Relaxed structures from a DFT study of one Nb atom on free-standing monolayer h-BN with a four-atom hole (one B and its three neighbours)

They can include metastable forms and reference structures, such as a clean host or a free molecule. Learned potentials proposed many of the starting structures, and made any amorphous part.

A slab (B35N33Nb, net moment 3 μB), relaxed in r2SCAN+rVV10:
69
Lattice="14.9964 0 0 -7.4982 12.9873 0 0 0 14" pbc="T T F"
B 4.98 -0.001 6.984
B 7.497 -0.001 6.989
B 10.014 -0.001 6.996
Nb 14.994 0 6.995
N 2.451 1.415 6.992
N 4.982 1.44 6.989
N 7.497 1.443 6.996
N 10.011 1.44 7.005
N 12.543 1.416 7.007
B -1.175 2.14 7.009
B 1.172 2.14 6.999
B 3.725 2.151 6.993
B 6.241 2.162 6.996
B 8.753 2.162 7.005
B 11.268 2.152 7.011
N -1.237 3.583 7.015
N 1.234 3.583 7.005
N 3.737 3.596 6.998
N 6.244 3.606 7.002
N 8.75 3.606 7.011
N 11.256 3.596 7.017
B -2.491 4.314 7.016
B -0.001 4.327 7.011
B 2.488 4.314 7.002
B 4.992 4.325 7.001
B 7.497 4.329 7.007
B 10.002 4.325 7.015
N -2.498 5.764 7.014
N -0.001 5.768 7.009
N 2.496 5.764 7.002
N 4.997 5.772 7.002
N 7.497 5.776 7.007
N 9.997 5.772 7.013
B -3.75 6.494 7.01
B -1.252 6.49 7.008
B 1.249 6.491 7.003
B 3.747 6.494 7
B 6.248 6.501 7.003
B 8.746 6.501 7.008
N -3.756 7.942 7.002
N -1.253 7.935 7
N 1.25 7.935 6.997
N 3.754 7.942 6.996
N 6.252 7.952 7
N 8.742 7.952 7.002
B -5.008 8.674 6.998
B -2.503 8.659 6.996
B -0.001 8.658 6.994
B 2.501 8.659 6.994
B 5.006 8.674 6.995
B 7.497 8.684 6.999
N -5.014 10.126 6.991
N -2.504 10.103 6.987
N -0.001 10.103 6.987
N 2.502 10.103 6.989
N 5.011 10.126 6.992
N 7.497 10.156 6.996
B -3.752 10.823 6.986
B -1.253 10.825 6.985
B 1.251 10.825 6.988
B 3.75 10.824 6.991
B -6.232 10.902 6.991
B 6.23 10.901 6.994
N -3.778 12.265 6.983
N -1.259 12.268 6.983
N 1.257 12.268 6.99
N 3.776 12.265 6.994
B -5.059 12.932 6.987
B 5.057 12.933 7
